Computed properties of TiBrCl (P4/nmm)

The formula and the starting structure were drawn at random, so another structure may well be more stable.

GPAW relaxed the cell in PBE, with GPAW's PBE PAW data sets, plane waves to 550 eV, Gaussian smearing of 0.02 eV. That geometry also served for the hybrid HSE06 (Quantum ESPRESSO). A copy was also relaxed with the machine-learned potential PET-OMat-S+D3(BJ).

Computing times, on virtual CPUs of a shared server
Method | k-points | One run
PBE (GPAW) | 6×6×4 | 81 s on 2 CPUs
TPSS (VASP) | 6×6×4 | not given
HSE06 (Quantum ESPRESSO) | 3×3×2 | not given
PET-OMat-S+D3(BJ) | n/a | under 1 s on 1 CPU
One run is the wall time to compute the 6-atom cell from scratch, at fixed geometry with those k-points, plus any analysis of its bands, orbitals and charges, which differs between methods.

The formation energy's elemental references include the Br2 molecule. Bulk TiBrCl was computed with parallel spins. At its relaxed geometry under PBE, the lower of two antiparallel starts ends about 30 meV per magnetic atom higher, and no other order was tried.

Property | Method and value
Band gap (eV) | PBE gives 0.87, HSE06 gives 3.34
Formation energy (eV/atom) | PBE gives −1.046, PET-OMat-S+D3(BJ) gives −1.202
Spin moment per atom (μB) | PBE gives 0.67, HSE06 gives 0.67
Volume per atom (Å³) | PBE gives 22.56, PET-OMat-S+D3(BJ) gives 21.74
Bulk modulus (GPa) | PET-OMat-S+D3(BJ) gives 55

In PBE the valence edge is mainly Ti d; the conduction edge is mainly Ti d.

At 0 K, PBE finds it unstable, with imaginary vibration at the zone centre (down to 27i cm⁻¹).

The crystal is tetragonal (P4/nmm). Its primitive cell in JSON:
{"lattice_angstrom": [[4.5792, 0.0, 0.0], [0.0, 4.5792, 0.0], [0.0, 0.0, 6.455]], "species": ["Cl", "Cl", "Ti", "Ti", "Br", "Br"], "fractional": [[0.5, 0.5, 0.5], [0.0, 0.0, 0.5], [0.5, 0.0, 0.2597], [0.0, 0.5, 0.7403], [0.5, 0.5, 0.0], [0.0, 0.0, 0.0]]}